Relaxed structures from a DFT study of an adlayer of NH2 on N/Ti-terminated TiN(100)

They can include metastable forms and reference structures, such as a clean host or a free molecule. Learned potentials proposed many of the starting structures, and made any amorphous part.

A slab (H2N49Ti48), relaxed in rev-vdW-DF2 with the first 48 atoms held:
99
Lattice="10.7848 0 0 -4.148 9.9552 0 0 0 22.5" pbc="T T F"
N 0.01 0 6
Ti 2.084 0.415 6
N 4.158 0.83 6
Ti 6.232 1.244 6
N 8.306 1.659 6
Ti -0.405 2.074 6
N 1.669 2.489 6
Ti 3.743 2.904 6
N 5.817 3.318 6
Ti 7.891 3.733 6
N -0.82 4.148 6
Ti 1.254 4.563 6
N 3.328 4.978 6
Ti 5.402 5.392 6
N 7.476 5.807 6
Ti -1.234 6.222 6
N 0.84 6.637 6
Ti 2.914 7.052 6
N 4.988 7.466 6
Ti 7.062 7.881 6
N -1.649 8.296 6
Ti 0.425 8.711 6
N 2.499 9.126 6
Ti 4.573 9.54 6
Ti 0.01 0 8.115
N 2.084 0.415 8.115
Ti 4.158 0.83 8.115
N 6.232 1.244 8.115
Ti 8.306 1.659 8.115
N -0.405 2.074 8.115
Ti 1.669 2.489 8.115
N 3.743 2.904 8.115
Ti 5.817 3.318 8.115
N 7.891 3.733 8.115
Ti -0.82 4.148 8.115
N 1.254 4.563 8.115
Ti 3.328 4.978 8.115
N 5.402 5.392 8.115
Ti 7.476 5.807 8.115
N -1.234 6.222 8.115
Ti 0.84 6.637 8.115
N 2.914 7.052 8.115
Ti 4.988 7.466 8.115
N 7.062 7.881 8.115
Ti -1.649 8.296 8.115
N 0.425 8.711 8.115
Ti 2.499 9.126 8.115
N 4.573 9.54 8.115
N 0.008 -0.001 10.24
Ti 2.078 0.408 10.224
N 4.158 0.829 10.245
Ti 6.228 1.288 10.231
N 8.302 1.661 10.243
Ti -0.415 2.065 10.219
N 1.673 2.49 10.243
Ti 3.773 2.915 10.213
Ti 7.861 3.722 10.212
N -0.823 4.147 10.243
Ti 1.264 4.572 10.219
N 3.332 4.976 10.243
Ti 5.406 5.349 10.232
N 7.477 5.807 10.245
Ti -1.228 6.229 10.224
N 0.842 6.638 10.24
Ti 2.912 7.043 10.222
N 4.989 7.458 10.246
Ti 7.063 7.888 10.223
N -1.649 8.296 10.243
Ti 0.423 8.704 10.223
N 2.498 9.134 10.246
Ti 4.575 9.549 10.222
N 5.817 3.318 10.269
Ti 0.008 0 12.236
Ti 4.153 0.835 12.235
Ti 8.308 1.666 12.237
Ti 1.658 2.484 12.227
Ti -0.808 4.153 12.226
Ti 3.328 4.971 12.237
Ti 7.481 5.801 12.235
Ti 0.842 6.637 12.236
Ti 4.988 7.471 12.232
Ti -1.649 8.296 12.238
Ti 2.499 9.122 12.233
N 3.718 2.896 12.326
N 7.916 3.74 12.327
N 2.084 0.417 12.388
N 6.231 1.24 12.39
N -0.405 2.077 12.386
N 1.256 4.56 12.386
N 5.403 5.397 12.389
N -1.234 6.22 12.388
N 2.915 7.054 12.385
N 7.061 7.88 12.386
N 0.426 8.713 12.387
N 4.571 9.538 12.386
Ti 5.817 3.319 12.569
N 5.815 3.324 14.522
H 5.971 2.511 15.119
H 5.648 4.143 15.108

A slab (H2N49Ti48), relaxed in rev-vdW-DF2 with the first 48 atoms held:
99
Lattice="10.7848 0 0 -4.148 9.9552 0 0 0 22.5" pbc="T T F"
N 0.01 0 6
Ti 2.084 0.415 6
N 4.158 0.83 6
Ti 6.232 1.244 6
N 8.306 1.659 6
Ti -0.405 2.074 6
N 1.669 2.489 6
Ti 3.743 2.904 6
N 5.817 3.318 6
Ti 7.891 3.733 6
N -0.82 4.148 6
Ti 1.254 4.563 6
N 3.328 4.978 6
Ti 5.402 5.392 6
N 7.476 5.807 6
Ti -1.234 6.222 6
N 0.84 6.637 6
Ti 2.914 7.052 6
N 4.988 7.466 6
Ti 7.062 7.881 6
N -1.649 8.296 6
Ti 0.425 8.711 6
N 2.499 9.126 6
Ti 4.573 9.54 6
Ti 0.01 0 8.115
N 2.084 0.415 8.115
Ti 4.158 0.83 8.115
N 6.232 1.244 8.115
Ti 8.306 1.659 8.115
N -0.405 2.074 8.115
Ti 1.669 2.489 8.115
N 3.743 2.904 8.115
Ti 5.817 3.318 8.115
N 7.891 3.733 8.115
Ti -0.82 4.148 8.115
N 1.254 4.563 8.115
Ti 3.328 4.978 8.115
N 5.402 5.392 8.115
Ti 7.476 5.807 8.115
N -1.234 6.222 8.115
Ti 0.84 6.637 8.115
N 2.914 7.052 8.115
Ti 4.988 7.466 8.115
N 7.062 7.881 8.115
Ti -1.649 8.296 8.115
N 0.425 8.711 8.115
Ti 2.499 9.126 8.115
N 4.573 9.54 8.115
N -0.002 0.008 10.248
Ti 2.062 0.407 10.219
N 4.152 0.826 10.239
Ti 6.245 1.265 10.206
Ti -0.435 2.063 10.233
N 1.669 2.489 10.246
Ti 3.773 2.915 10.233
Ti 7.878 3.713 10.206
N -0.814 4.151 10.239
Ti 1.277 4.57 10.219
N 3.34 4.97 10.248
Ti 5.404 5.36 10.233
N 7.477 5.813 10.239
Ti -1.225 6.236 10.219
N 0.844 6.634 10.239
Ti 2.915 7.028 10.219
N 4.987 7.466 10.246
Ti 7.06 7.905 10.219
N -1.654 8.299 10.239
Ti 0.415 8.697 10.219
N 2.498 9.119 10.239
Ti 4.571 9.572 10.233
N 8.298 1.664 10.283
N 5.825 3.313 10.283
Ti 10.77 0.016 12.25
Ti 4.143 0.818 12.221
Ti 1.669 2.489 12.233
Ti -0.805 4.16 12.22
Ti 3.353 4.961 12.25
Ti 7.481 5.825 12.221
Ti 0.845 6.633 12.235
Ti 4.987 7.466 12.233
Ti -1.655 8.3 12.235
Ti 2.494 9.107 12.22
N 6.177 1.161 12.253
N 7.946 3.816 12.253
N 2.072 0.418 12.386
Ti 8.243 1.701 12.403
N -0.417 2.091 12.404
N 3.755 2.886 12.404
Ti 5.88 3.276 12.403
N 1.266 4.559 12.386
N 5.423 5.388 12.404
N -1.228 6.232 12.384
N 2.921 7.042 12.386
N 7.054 7.89 12.386
N 0.418 8.7 12.384
N 4.552 9.545 12.404
N 7.063 2.488 14.154
H 6.603 1.798 14.758
H 7.522 3.177 14.759

A slab (H8N52Ti48), relaxed in rev-vdW-DF2 with the first 48 atoms held:
108
Lattice="10.7848 0 0 -4.148 9.9552 0 0 0 22.5" pbc="T T F"
N 0.01 0 6
Ti 2.084 0.415 6
N 4.158 0.83 6
Ti 6.232 1.244 6
N 8.306 1.659 6
Ti -0.405 2.074 6
N 1.669 2.489 6
Ti 3.743 2.904 6
N 5.817 3.318 6
Ti 7.891 3.733 6
N -0.82 4.148 6
Ti 1.254 4.563 6
N 3.328 4.978 6
Ti 5.402 5.392 6
N 7.476 5.807 6
Ti -1.234 6.222 6
N 0.84 6.637 6
Ti 2.914 7.052 6
N 4.988 7.466 6
Ti 7.062 7.881 6
N -1.649 8.296 6
Ti 0.425 8.711 6
N 2.499 9.126 6
Ti 4.573 9.54 6
Ti 0.01 0 8.115
N 2.084 0.415 8.115
Ti 4.158 0.83 8.115
N 6.232 1.244 8.115
Ti 8.306 1.659 8.115
N -0.405 2.074 8.115
Ti 1.669 2.489 8.115
N 3.743 2.904 8.115
Ti 5.817 3.318 8.115
N 7.891 3.733 8.115
Ti -0.82 4.148 8.115
N 1.254 4.563 8.115
Ti 3.328 4.978 8.115
N 5.402 5.392 8.115
Ti 7.476 5.807 8.115
N -1.234 6.222 8.115
Ti 0.84 6.637 8.115
N 2.914 7.052 8.115
Ti 4.988 7.466 8.115
N 7.062 7.881 8.115
Ti -1.649 8.296 8.115
N 0.425 8.711 8.115
Ti 2.499 9.126 8.115
N 4.573 9.54 8.115
N 0.009 0 10.243
Ti 2.075 0.454 10.228
N 4.166 0.83 10.245
Ti 6.271 1.25 10.228
Ti -0.422 2.069 10.227
Ti 3.718 2.902 10.21
N 5.814 3.326 10.245
Ti 7.899 3.71 10.21
N -0.82 4.147 10.243
Ti 1.256 4.545 10.227
N 3.327 4.977 10.243
Ti 5.393 5.431 10.228
N 7.485 5.808 10.245
Ti -1.195 6.228 10.228
Ti 2.897 7.046 10.227
Ti 7.037 7.88 10.21
N -1.652 8.304 10.245
Ti 0.433 8.687 10.21
N 2.499 9.124 10.243
Ti 4.574 9.523 10.227
N 8.31 1.652 10.261
N 1.661 2.49 10.261
N 0.843 6.63 10.261
N 4.98 7.467 10.261
Ti 4.155 0.849 12.222
Ti 5.837 3.323 12.222
Ti -0.827 4.143 12.23
Ti 3.326 4.969 12.23
Ti 7.473 5.827 12.222
Ti -1.63 8.301 12.222
Ti 2.492 9.12 12.23
Ti -4.14 9.947 12.23
N -0.427 2.065 12.319
N 3.764 2.907 12.323
N 7.887 3.754 12.323
N 1.255 4.539 12.319
N 2.891 7.043 12.319
N 7.083 7.885 12.323
N 0.42 8.732 12.323
N 4.573 9.516 12.319
N 2.085 0.418 12.391
N 6.235 1.247 12.391
N 5.403 5.396 12.391
N -1.232 6.224 12.391
Ti 8.305 1.655 12.573
Ti 1.665 2.486 12.574
Ti 0.838 6.632 12.573
Ti 4.984 7.464 12.574
N 8.438 1.662 14.517
N 1.62 2.613 14.517
N 0.972 6.64 14.517
N 4.939 7.59 14.517
H 9.307 1.879 15.011
H 1.485 3.498 15.011
H 1.84 6.857 15.011
H 4.803 8.475 15.011
H 7.677 1.545 15.187
H 1.803 1.865 15.188
H 0.21 6.523 15.187
H 5.121 6.842 15.187

A slab (H8N52Ti48), relaxed in rev-vdW-DF2 with the first 48 atoms held:
108
Lattice="10.7848 0 0 -4.148 9.9552 0 0 0 22.5" pbc="T T F"
N 0.01 0 6
Ti 2.084 0.415 6
N 4.158 0.83 6
Ti 6.232 1.244 6
N 8.306 1.659 6
Ti -0.405 2.074 6
N 1.669 2.489 6
Ti 3.743 2.904 6
N 5.817 3.318 6
Ti 7.891 3.733 6
N -0.82 4.148 6
Ti 1.254 4.563 6
N 3.328 4.978 6
Ti 5.402 5.392 6
N 7.476 5.807 6
Ti -1.234 6.222 6
N 0.84 6.637 6
Ti 2.914 7.052 6
N 4.988 7.466 6
Ti 7.062 7.881 6
N -1.649 8.296 6
Ti 0.425 8.711 6
N 2.499 9.126 6
Ti 4.573 9.54 6
Ti 0.01 0 8.115
N 2.084 0.415 8.115
Ti 4.158 0.83 8.115
N 6.232 1.244 8.115
Ti 8.306 1.659 8.115
N -0.405 2.074 8.115
Ti 1.669 2.489 8.115
N 3.743 2.904 8.115
Ti 5.817 3.318 8.115
N 7.891 3.733 8.115
Ti -0.82 4.148 8.115
N 1.254 4.563 8.115
Ti 3.328 4.978 8.115
N 5.402 5.392 8.115
Ti 7.476 5.807 8.115
N -1.234 6.222 8.115
Ti 0.84 6.637 8.115
N 2.914 7.052 8.115
Ti 4.988 7.466 8.115
N 7.062 7.881 8.115
Ti -1.649 8.296 8.115
N 0.425 8.711 8.115
Ti 2.499 9.126 8.115
N 4.573 9.54 8.115
N 0.011 0.003 10.243
Ti 2.074 0.466 10.229
N 4.167 0.834 10.247
Ti 6.267 1.277 10.224
Ti -0.431 2.072 10.229
Ti 3.77 2.906 10.229
Ti 7.856 3.7 10.224
N -0.829 4.144 10.247
Ti 1.264 4.511 10.229
N 3.327 4.974 10.243
Ti 5.401 5.399 10.225
N 7.476 5.803 10.243
Ti -1.24 6.213 10.218
N 0.845 6.628 10.243
Ti 2.948 7.053 10.204
Ti 7.028 7.88 10.204
N -1.654 8.305 10.243
Ti 0.43 8.72 10.218
N 2.499 9.13 10.243
Ti 4.574 9.534 10.225
N 8.308 1.655 10.265
N 1.669 2.489 10.265
N 5.815 3.323 10.265
N 4.988 7.466 10.254
Ti 4.165 0.828 12.233
Ti -0.826 4.149 12.233
Ti 3.324 4.986 12.228
Ti 7.475 5.829 12.225
Ti 0.825 6.636 12.219
Ti -1.635 8.297 12.219
Ti 2.5 9.104 12.225
Ti -4.134 9.947 12.228
N 6.25 1.225 12.348
N -0.422 2.069 12.313
N 3.761 2.909 12.314
N 7.874 3.752 12.348
N 5.396 5.428 12.321
N 2.89 7.044 12.321
N 7.085 7.889 12.321
N 4.579 9.504 12.321
N 2.089 0.411 12.387
N 1.25 4.566 12.387
N -1.239 6.224 12.381
N 0.429 8.709 12.381
Ti 8.309 1.653 12.568
Ti 1.669 2.489 12.561
Ti 5.815 3.325 12.569
Ti 4.988 7.466 12.58
N 8.481 1.636 14.505
N 1.668 2.489 14.52
N 5.65 3.34 14.505
N 4.988 7.468 14.516
H 9.367 1.71 15.01
H 4.768 3.272 15.017
H 1.861 1.679 15.111
H 1.48 3.3 15.111
H 5.15 6.646 15.101
H 4.827 8.291 15.099
H 7.701 1.544 15.159
H 6.439 3.404 15.152

A slab (H8N52Ti48), relaxed in rev-vdW-DF2 with the first 48 atoms held:
108
Lattice="10.7848 0 0 -4.148 9.9552 0 0 0 22.5" pbc="T T F"
N 0.01 0 6
Ti 2.084 0.415 6
N 4.158 0.83 6
Ti 6.232 1.244 6
N 8.306 1.659 6
Ti -0.405 2.074 6
N 1.669 2.489 6
Ti 3.743 2.904 6
N 5.817 3.318 6
Ti 7.891 3.733 6
N -0.82 4.148 6
Ti 1.254 4.563 6
N 3.328 4.978 6
Ti 5.402 5.392 6
N 7.476 5.807 6
Ti -1.234 6.222 6
N 0.84 6.637 6
Ti 2.914 7.052 6
N 4.988 7.466 6
Ti 7.062 7.881 6
N -1.649 8.296 6
Ti 0.425 8.711 6
N 2.499 9.126 6
Ti 4.573 9.54 6
Ti 0.01 0 8.115
N 2.084 0.415 8.115
Ti 4.158 0.83 8.115
N 6.232 1.244 8.115
Ti 8.306 1.659 8.115
N -0.405 2.074 8.115
Ti 1.669 2.489 8.115
N 3.743 2.904 8.115
Ti 5.817 3.318 8.115
N 7.891 3.733 8.115
Ti -0.82 4.148 8.115
N 1.254 4.563 8.115
Ti 3.328 4.978 8.115
N 5.402 5.392 8.115
Ti 7.476 5.807 8.115
N -1.234 6.222 8.115
Ti 0.84 6.637 8.115
N 2.914 7.052 8.115
Ti 4.988 7.466 8.115
N 7.062 7.881 8.115
Ti -1.649 8.296 8.115
N 0.425 8.711 8.115
Ti 2.499 9.126 8.115
N 4.573 9.54 8.115
N 0.01 0 10.243
Ti 2.076 0.456 10.228
N 4.157 0.827 10.243
Ti 6.221 1.273 10.209
N 8.309 1.653 10.248
Ti -0.38 2.08 10.215
Ti 3.76 2.913 10.22
Ti 7.849 3.731 10.227
N -0.828 4.144 10.246
Ti 1.257 4.547 10.225
N 3.328 4.978 10.242
Ti 5.4 5.408 10.225
N 7.485 5.811 10.246
Ti -1.192 6.224 10.227
Ti 2.897 7.042 10.22
Ti 7.037 7.875 10.215
N -1.652 8.302 10.248
Ti 0.435 8.682 10.209
N 2.5 9.128 10.243
Ti 4.581 9.5 10.228
N 1.675 2.492 10.261
N 5.813 3.327 10.259
N 0.843 6.628 10.26
N 4.982 7.463 10.261
Ti 0.01 0 12.233
Ti 4.167 0.847 12.223
Ti 8.288 1.655 12.223
Ti -0.814 4.139 12.23
Ti 3.328 4.978 12.226
Ti 7.47 5.817 12.23
Ti -1.631 8.3 12.223
Ti 2.489 9.108 12.223
N 6.236 1.224 12.324
N -0.428 2.067 12.327
N 3.764 2.909 12.316
N 1.256 4.54 12.319
N 5.401 5.415 12.319
N 2.892 7.046 12.316
N 7.084 7.888 12.326
N 0.421 8.731 12.324
N 2.086 0.418 12.392
N 7.887 3.731 12.39
N -1.23 6.224 12.39
N 4.571 9.537 12.392
Ti 1.67 2.486 12.574
Ti 5.82 3.326 12.576
Ti 0.837 6.629 12.576
Ti 4.986 7.469 12.574
N 1.675 2.625 14.516
N 5.681 3.322 14.518
N 0.977 6.634 14.518
N 4.982 7.331 14.516
H 4.801 3.146 15.009
H 1.502 3.505 15.008
H 5.156 6.451 15.008
H 1.858 6.809 15.008
H 1.788 1.867 15.19
H 6.442 3.408 15.192
H 0.217 6.548 15.193
H 4.871 8.089 15.19

A slab (H8N52Ti48), relaxed in rev-vdW-DF2 with the first 48 atoms held:
108
Lattice="10.7848 0 0 -4.148 9.9552 0 0 0 22.5" pbc="T T F"
N 0.01 0 6
Ti 2.084 0.415 6
N 4.158 0.83 6
Ti 6.232 1.244 6
N 8.306 1.659 6
Ti -0.405 2.074 6
N 1.669 2.489 6
Ti 3.743 2.904 6
N 5.817 3.318 6
Ti 7.891 3.733 6
N -0.82 4.148 6
Ti 1.254 4.563 6
N 3.328 4.978 6
Ti 5.402 5.392 6
N 7.476 5.807 6
Ti -1.234 6.222 6
N 0.84 6.637 6
Ti 2.914 7.052 6
N 4.988 7.466 6
Ti 7.062 7.881 6
N -1.649 8.296 6
Ti 0.425 8.711 6
N 2.499 9.126 6
Ti 4.573 9.54 6
Ti 0.01 0 8.115
N 2.084 0.415 8.115
Ti 4.158 0.83 8.115
N 6.232 1.244 8.115
Ti 8.306 1.659 8.115
N -0.405 2.074 8.115
Ti 1.669 2.489 8.115
N 3.743 2.904 8.115
Ti 5.817 3.318 8.115
N 7.891 3.733 8.115
Ti -0.82 4.148 8.115
N 1.254 4.563 8.115
Ti 3.328 4.978 8.115
N 5.402 5.392 8.115
Ti 7.476 5.807 8.115
N -1.234 6.222 8.115
Ti 0.84 6.637 8.115
N 2.914 7.052 8.115
Ti 4.988 7.466 8.115
N 7.062 7.881 8.115
Ti -1.649 8.296 8.115
N 0.425 8.711 8.115
Ti 2.499 9.126 8.115
N 4.573 9.54 8.115
Ti 2.118 0.425 10.225
Ti 6.212 1.248 10.217
Ti -0.438 2.112 10.229
N 1.663 2.485 10.246
Ti 3.743 2.904 10.211
N 5.824 3.322 10.246
Ti 7.924 3.696 10.229
Ti 1.275 4.559 10.217
Ti 5.368 5.382 10.225
Ti -1.225 6.176 10.227
N 0.841 6.64 10.242
Ti 2.926 7.021 10.207
N 4.988 7.476 10.243
Ti 7.061 7.881 10.223
N -1.65 8.287 10.243
Ti 0.412 8.741 10.207
N 2.497 9.122 10.242
Ti 4.563 9.586 10.227
N 0.014 0.012 10.252
N 4.157 0.832 10.254
N 8.3 1.659 10.267
N -0.814 4.148 10.268
N 3.33 4.975 10.253
N 7.472 5.796 10.252
Ti 1.689 2.498 12.227
Ti 5.798 3.309 12.227
Ti 7.48 5.809 12.232
Ti 0.853 6.629 12.218
Ti 4.984 7.466 12.228
Ti -1.645 8.296 12.228
Ti 2.486 9.133 12.217
Ti -4.142 9.954 12.233
N 6.204 1.236 12.308
N -0.384 2.081 12.349
N 3.743 2.903 12.28
N 7.871 3.727 12.347
N 1.283 4.57 12.307
N 2.909 7.075 12.321
N 0.429 8.687 12.322
N 2.088 0.417 12.388
N 5.398 5.39 12.388
N -1.233 6.228 12.375
N 7.061 7.881 12.382
N 4.57 9.534 12.375
Ti 4.154 0.826 12.575
Ti 8.299 1.652 12.56
Ti -0.813 4.155 12.559
Ti 3.332 4.981 12.575
N 4.294 0.886 14.508
N 8.227 1.593 14.51
N -0.74 4.218 14.511
N 3.19 4.921 14.507
H 5.174 1.08 14.991
H 2.307 4.735 14.988
H 8.19 0.764 15.103
H 8.186 2.439 15.082
H -0.659 3.378 15.087
H -0.73 5.05 15.101
H 3.529 0.855 15.183
H 3.953 4.95 15.185

A slab (H12N54Ti48), relaxed in rev-vdW-DF2 with the first 48 atoms held:
114
Lattice="10.7848 0 0 -4.148 9.9552 0 0 0 22.5" pbc="T T F"
N 0.01 0 6
Ti 2.084 0.415 6
N 4.158 0.83 6
Ti 6.232 1.244 6
N 8.306 1.659 6
Ti -0.405 2.074 6
N 1.669 2.489 6
Ti 3.743 2.904 6
N 5.817 3.318 6
Ti 7.891 3.733 6
N -0.82 4.148 6
Ti 1.254 4.563 6
N 3.328 4.978 6
Ti 5.402 5.392 6
N 7.476 5.807 6
Ti -1.234 6.222 6
N 0.84 6.637 6
Ti 2.914 7.052 6
N 4.988 7.466 6
Ti 7.062 7.881 6
N -1.649 8.296 6
Ti 0.425 8.711 6
N 2.499 9.126 6
Ti 4.573 9.54 6
Ti 0.01 0 8.115
N 2.084 0.415 8.115
Ti 4.158 0.83 8.115
N 6.232 1.244 8.115
Ti 8.306 1.659 8.115
N -0.405 2.074 8.115
Ti 1.669 2.489 8.115
N 3.743 2.904 8.115
Ti 5.817 3.318 8.115
N 7.891 3.733 8.115
Ti -0.82 4.148 8.115
N 1.254 4.563 8.115
Ti 3.328 4.978 8.115
N 5.402 5.392 8.115
Ti 7.476 5.807 8.115
N -1.234 6.222 8.115
Ti 0.84 6.637 8.115
N 2.914 7.052 8.115
Ti 4.988 7.466 8.115
N 7.062 7.881 8.115
Ti -1.649 8.296 8.115
N 0.425 8.711 8.115
Ti 2.499 9.126 8.115
N 4.573 9.54 8.115
N 0.01 0 10.241
Ti 2.075 0.43 10.22
N 4.167 0.828 10.249
Ti 6.271 1.282 10.221
Ti -0.425 2.061 10.217
N 1.669 2.489 10.248
Ti 3.763 2.916 10.217
Ti 7.852 3.696 10.221
N -0.829 4.149 10.249
Ti 1.263 4.547 10.22
N 3.328 4.977 10.241
Ti 5.393 5.407 10.22
N 7.485 5.806 10.249
Ti -1.196 6.259 10.221
Ti 2.893 7.039 10.217
N 4.987 7.466 10.248
Ti 7.081 7.894 10.217
Ti 0.385 8.673 10.221
N 2.489 9.126 10.249
Ti 4.581 9.525 10.22
N 8.308 1.652 10.263
N 5.814 3.325 10.263
N 0.842 6.63 10.263
N -1.652 8.302 10.263
Ti 0.009 -0.001 12.22
Ti 4.158 0.846 12.219
Ti -0.821 4.13 12.219
Ti 3.328 4.977 12.22
Ti 7.477 5.824 12.219
Ti 2.497 9.108 12.219
N 2.081 0.452 12.317
N 6.244 1.222 12.345
N -0.422 2.068 12.31
N 3.759 2.909 12.31
N 7.878 3.755 12.345
N 1.256 4.525 12.317
N 5.4 5.43 12.317
N -1.222 6.199 12.345
N 2.896 7.045 12.31
N 7.078 7.886 12.311
N 0.412 8.732 12.345
N 4.574 9.502 12.318
Ti 8.306 1.647 12.562
Ti 1.669 2.488 12.572
Ti 5.816 3.33 12.561
Ti 0.84 6.625 12.561
Ti 4.987 7.466 12.572
Ti -1.65 8.307 12.562
N 8.467 1.629 14.499
N 1.668 2.487 14.514
N 5.654 3.349 14.499
N 1 6.606 14.499
N 4.985 7.466 14.513
N -1.811 8.325 14.499
H 9.346 1.719 15.013
H 4.776 3.261 15.013
H 1.88 6.691 15.013
H -2.689 8.235 15.014
H 7.68 1.554 15.146
H 1.857 1.669 15.097
H 1.479 3.303 15.098
H 6.442 3.427 15.145
H 0.213 6.529 15.146
H 5.176 6.65 15.099
H 4.795 8.284 15.096
H -1.023 8.402 15.145

A slab (H12N54Ti48), relaxed in rev-vdW-DF2 with the first 48 atoms held:
114
Lattice="10.7848 0 0 -4.148 9.9552 0 0 0 22.5" pbc="T T F"
N 0.01 0 6
Ti 2.084 0.415 6
N 4.158 0.83 6
Ti 6.232 1.244 6
N 8.306 1.659 6
Ti -0.405 2.074 6
N 1.669 2.489 6
Ti 3.743 2.904 6
N 5.817 3.318 6
Ti 7.891 3.733 6
N -0.82 4.148 6
Ti 1.254 4.563 6
N 3.328 4.978 6
Ti 5.402 5.392 6
N 7.476 5.807 6
Ti -1.234 6.222 6
N 0.84 6.637 6
Ti 2.914 7.052 6
N 4.988 7.466 6
Ti 7.062 7.881 6
N -1.649 8.296 6
Ti 0.425 8.711 6
N 2.499 9.126 6
Ti 4.573 9.54 6
Ti 0.01 0 8.115
N 2.084 0.415 8.115
Ti 4.158 0.83 8.115
N 6.232 1.244 8.115
Ti 8.306 1.659 8.115
N -0.405 2.074 8.115
Ti 1.669 2.489 8.115
N 3.743 2.904 8.115
Ti 5.817 3.318 8.115
N 7.891 3.733 8.115
Ti -0.82 4.148 8.115
N 1.254 4.563 8.115
Ti 3.328 4.978 8.115
N 5.402 5.392 8.115
Ti 7.476 5.807 8.115
N -1.234 6.222 8.115
Ti 0.84 6.637 8.115
N 2.914 7.052 8.115
Ti 4.988 7.466 8.115
N 7.062 7.881 8.115
Ti -1.649 8.296 8.115
N 0.425 8.711 8.115
Ti 2.499 9.126 8.115
N 4.573 9.54 8.115
Ti 2.031 0.403 10.209
N 4.15 0.826 10.239
Ti 6.231 1.287 10.209
Ti -0.42 2.079 10.216
N 1.671 2.496 10.243
Ti 3.784 2.92 10.209
Ti 7.883 3.769 10.238
Ti 1.212 4.593 10.205
N 3.332 4.978 10.247
Ti 5.44 5.403 10.23
Ti -1.224 6.192 10.235
Ti 2.912 7.043 10.212
Ti 7.036 7.863 10.232
Ti 0.425 8.672 10.2
N 2.505 9.132 10.242
Ti 4.624 9.506 10.223
N 8.303 1.657 10.252
N 5.825 3.329 10.261
N -0.826 4.142 10.263
N 7.485 5.813 10.27
N 0.836 6.637 10.257
N 4.984 7.459 10.267
N -1.656 8.287 10.252
N -4.142 9.95 10.258
Ti 4.16 0.843 12.204
Ti 8.299 1.651 12.228
Ti 1.664 2.48 12.21
Ti 3.326 4.969 12.219
Ti -1.639 8.314 12.227
Ti 2.477 9.121 12.207
N 2.096 0.425 12.349
N 6.226 1.227 12.342
N -0.408 2.063 12.299
N 3.727 2.898 12.345
N 7.9 3.73 12.34
N 1.278 4.554 12.3
N 5.396 5.399 12.327
N -1.191 6.231 12.332
N 2.887 7.048 12.291
N 7.062 7.881 12.306
N 0.412 8.739 12.317
N 4.553 9.533 12.364
Ti -0.795 4.126 12.549
Ti 7.483 5.817 12.548
Ti 0.85 6.643 12.549
Ti 4.969 7.47 12.54
Ti 0.02 0.006 12.569
Ti 5.805 3.307 12.584
N 5.813 3.347 14.506
N -0.653 4.002 14.485
N 7.604 5.914 14.481
N 0.986 6.719 14.497
N 4.842 7.386 14.5
N -4.077 9.945 14.501
H 6.352 4.103 14.948
H 8.383 5.419 14.934
H 0.02 4.609 14.966
H 5.054 6.521 15.006
H 7.25 6.689 15.045
H 1.874 6.83 14.992
H 6.22 9.186 14.989
H 0.672 0.512 15.139
H -0.877 3.183 15.053
H 0.21 6.894 15.138
H 4.267 7.994 15.087
H 5.376 2.74 15.198

A slab (H12N54Ti48), relaxed in rev-vdW-DF2 with the first 48 atoms held:
114
Lattice="10.7848 0 0 -4.148 9.9552 0 0 0 22.5" pbc="T T F"
N 0.01 0 6
Ti 2.084 0.415 6
N 4.158 0.83 6
Ti 6.232 1.244 6
N 8.306 1.659 6
Ti -0.405 2.074 6
N 1.669 2.489 6
Ti 3.743 2.904 6
N 5.817 3.318 6
Ti 7.891 3.733 6
N -0.82 4.148 6
Ti 1.254 4.563 6
N 3.328 4.978 6
Ti 5.402 5.392 6
N 7.476 5.807 6
Ti -1.234 6.222 6
N 0.84 6.637 6
Ti 2.914 7.052 6
N 4.988 7.466 6
Ti 7.062 7.881 6
N -1.649 8.296 6
Ti 0.425 8.711 6
N 2.499 9.126 6
Ti 4.573 9.54 6
Ti 0.01 0 8.115
N 2.084 0.415 8.115
Ti 4.158 0.83 8.115
N 6.232 1.244 8.115
Ti 8.306 1.659 8.115
N -0.405 2.074 8.115
Ti 1.669 2.489 8.115
N 3.743 2.904 8.115
Ti 5.817 3.318 8.115
N 7.891 3.733 8.115
Ti -0.82 4.148 8.115
N 1.254 4.563 8.115
Ti 3.328 4.978 8.115
N 5.402 5.392 8.115
Ti 7.476 5.807 8.115
N -1.234 6.222 8.115
Ti 0.84 6.637 8.115
N 2.914 7.052 8.115
Ti 4.988 7.466 8.115
N 7.062 7.881 8.115
Ti -1.649 8.296 8.115
N 0.425 8.711 8.115
Ti 2.499 9.126 8.115
N 4.573 9.54 8.115
Ti 2.076 0.408 10.224
Ti 6.255 1.207 10.245
Ti -0.434 2.033 10.214
N 1.661 2.492 10.245
Ti 3.753 2.851 10.214
N 5.815 3.308 10.245
Ti 7.881 3.746 10.22
N -0.823 4.143 10.24
Ti 1.238 4.599 10.214
N 3.327 4.976 10.246
Ti 5.43 5.4 10.203
N 7.475 5.808 10.245
Ti -1.243 6.23 10.208
Ti 2.876 7.093 10.213
N 4.982 7.472 10.248
Ti 7.064 7.878 10.216
N -1.641 8.3 10.246
Ti 0.453 8.718 10.237
Ti 4.584 9.569 10.231
N 4.164 0.822 10.264
N 8.3 1.666 10.268
N 0.835 6.644 10.257
N 2.508 9.129 10.271
N -4.135 9.951 10.259
Ti 1.662 2.489 12.215
Ti 5.804 3.331 12.223
Ti -0.83 4.171 12.214
Ti 3.315 4.979 12.209
Ti 5 7.453 12.221
Ti -1.649 8.279 12.224
N 2.072 0.413 12.323
N 6.248 1.255 12.344
N -0.408 2.093 12.326
N 7.877 3.773 12.315
N 5.372 5.388 12.321
N -1.243 6.22 12.273
N 2.928 7.035 12.306
N 7.067 7.85 12.318
N 4.616 9.541 12.322
N 3.73 2.912 12.352
N 1.247 4.557 12.367
N 0.42 8.697 12.352
Ti 8.322 1.679 12.542
Ti 2.514 9.109 12.541
Ti 4.145 0.839 12.581
Ti 7.471 5.806 12.574
Ti 0.837 6.617 12.555
Ti -4.125 9.953 12.569
N 4.174 0.824 14.509
N 8.329 1.805 14.499
N 7.493 5.825 14.506
N 0.765 6.559 14.501
N 2.657 9.032 14.477
N -3.988 9.922 14.507
H 4.918 0.261 14.945
H 9.193 1.891 15.037
H 2.545 8.165 15.008
H 3.261 9.711 14.952
H -3.115 9.877 15.036
H 7.526 2.065 15.076
H 7.754 5.036 15.1
H 0.67 5.713 15.063
H 7.315 6.652 15.08
H 0.5 7.371 15.064
H 5.993 9.831 15.131
H 3.695 1.411 15.192
